Relaxed structures: P63/mmc BN(0001) on Fm-3m GeTe(111)

6 cells of BN(0001) on 2 of GeTe(111), with [1-100] along [10-1]; the film is strained by −3.0% and −3.0% in the plane and −1.7% along its normal. The learned potential PET-MAD placed the film on the substrate, for up to three pairs of terminations. DFT then relaxed up to 6 Å on each side of the interface, with the rest of the substrate held and the rest of the film rigid, and the same atoms of each slab alone.

The interface (36 B, 14 Ge, 36 N and 14 Te atoms), relaxed in r2SCAN+rVV10:
100
Lattice="4.2036 0 0 0 7.2808 0 0 0 56" pbc="T T F"
Ge 2.116 6.057 6.541
Te 2.106 1.146 7.931
Te 0.015 4.823 7.912
Ge 0.008 0.042 9.466
Ge 2.106 3.708 9.984
Te 0.004 2.41 11.448
Te 2.103 6.015 11.534
Ge 2.102 1.214 13.216
Ge 0 4.854 13.216
Te 0 0 14.932
Te 2.102 3.64 14.932
Ge 0 2.427 16.648
Ge 2.102 6.067 16.648
Te 2.102 1.214 18.364
Te 0 4.854 18.364
Ge 0 0 20.08
Ge 2.102 3.64 20.08
Te 0 2.427 21.796
Te 2.102 6.067 21.796
Ge 2.102 1.214 23.512
Ge 0 4.854 23.512
Te 4.202 0.05 25.248
Te 2.101 3.675 25.222
Ge 2.101 6.028 26.72
Ge 4.2 2.381 27.209
Te 4.2 4.93 28.73
Te 2.099 1.245 28.767
Ge 2.096 3.64 30.036
N 0.935 0.244 32.898
B 2.338 0.243 32.937
N 3.038 1.462 33.037
B 0.237 6.306 33.002
N 3.037 6.301 32.972
B 0.238 1.456 33.055
B 2.34 2.666 33.241
N 0.936 5.1 33.201
B 2.34 5.098 33.19
N 0.936 2.66 33.264
B 0.237 3.883 33.308
N 3.038 3.885 33.368
N 2.322 0.282 36.346
B 0.921 0.282 36.374
N 0.22 1.495 36.431
B 3.022 1.494 36.434
N 0.22 6.347 36.382
B 3.022 6.348 36.398
B 0.921 2.708 36.515
N 2.322 2.706 36.533
B 3.023 3.922 36.537
B 0.921 5.136 36.48
N 2.322 5.136 36.491
N 0.221 3.923 36.555
N 0.92 0.282 39.729
B 2.321 0.283 39.729
B 0.219 1.496 39.729
N 3.022 1.496 39.729
N 0.92 2.709 39.729
B 2.321 2.71 39.729
B 0.219 3.923 39.729
N 3.022 3.923 39.729
N 0.92 5.136 39.729
B 2.321 5.137 39.729
N 3.022 6.35 39.729
B 0.219 6.35 39.729
B 0.918 0.282 42.911
N 2.319 0.281 42.91
N 0.217 1.495 42.91
B 3.019 1.495 42.911
B 0.918 2.708 42.911
N 2.319 2.708 42.91
N 0.217 3.922 42.91
B 3.019 3.922 42.911
B 0.918 5.135 42.911
N 2.319 5.135 42.91
N 0.217 6.349 42.91
B 3.019 6.349 42.911
N 0.919 0.254 46.174
B 2.32 0.254 46.173
B 0.218 1.467 46.173
N 3.021 1.467 46.174
N 0.919 2.68 46.174
B 2.32 2.681 46.173
B 0.218 3.894 46.173
N 3.021 3.894 46.174
N 0.919 5.108 46.174
B 2.32 5.108 46.173
B 0.218 6.321 46.173
N 3.021 6.321 46.174
B 0.927 0.282 49.457
N 2.329 0.282 49.453
N 0.227 1.495 49.453
B 3.029 1.495 49.457
B 0.927 2.709 49.457
N 2.329 2.709 49.453
N 0.227 3.922 49.453
B 3.029 3.922 49.457
B 0.927 5.136 49.457
N 2.329 5.136 49.453
N 0.227 6.349 49.453
B 3.029 6.349 49.457

The strained slab of P63/mmc BN(0001) alone (36 B and 36 N atoms), relaxed in r2SCAN+rVV10:
72
Lattice="4.2036 0 0 0 7.2808 0 0 0 30.24" pbc="T T F"
N 0.924 0.236 6.939
B 0.224 1.453 6.944
N 3.026 1.455 6.911
B 2.326 0.239 6.966
N 0.924 2.667 7.019
B 2.326 2.667 7.029
B 0.224 3.878 7.136
B 0.225 6.307 7.073
N 3.026 6.308 7.076
N 3.026 3.877 7.156
N 0.924 5.095 7.183
B 2.326 5.094 7.158
B 0.938 0.283 10.309
N 2.339 0.282 10.295
N 0.237 1.497 10.293
B 3.039 1.496 10.308
B 0.938 2.71 10.352
N 2.339 2.709 10.354
N 0.237 3.923 10.408
B 3.04 3.923 10.396
B 0.938 5.137 10.397
N 2.339 5.137 10.407
B 3.039 6.35 10.353
N 0.237 6.35 10.355
N 0.939 0.286 13.621
B 2.34 0.286 13.62
B 0.238 1.5 13.62
N 3.041 1.499 13.621
N 0.939 2.713 13.621
B 2.34 2.713 13.62
B 0.238 3.927 13.62
N 3.041 3.926 13.621
N 0.939 5.14 13.621
B 2.34 5.14 13.62
B 0.238 6.354 13.62
N 3.041 6.353 13.621
B 0.936 0.285 16.803
N 2.338 0.285 16.802
N 0.236 1.498 16.802
B 3.038 1.498 16.803
B 0.936 2.712 16.803
N 2.338 2.712 16.802
N 0.236 3.925 16.802
B 3.038 3.926 16.803
B 0.936 5.139 16.803
N 2.338 5.139 16.802
N 0.236 6.352 16.802
B 3.038 6.352 16.803
N 0.938 0.257 20.066
B 2.339 0.257 20.065
B 0.237 1.471 20.065
N 3.039 1.471 20.066
N 0.938 2.684 20.066
B 2.339 2.684 20.065
B 0.237 3.898 20.065
N 3.039 3.898 20.066
N 0.938 5.111 20.066
B 2.339 5.111 20.065
B 0.237 6.325 20.065
N 3.039 6.324 20.066
B 0.946 0.285 23.349
N 2.347 0.285 23.345
N 0.245 1.499 23.345
B 3.048 1.499 23.349
B 0.946 2.712 23.349
N 2.347 2.712 23.345
N 0.245 3.926 23.345
B 3.048 3.926 23.349
B 0.946 5.139 23.349
N 2.347 5.139 23.345
N 0.245 6.353 23.345
B 3.048 6.353 23.349
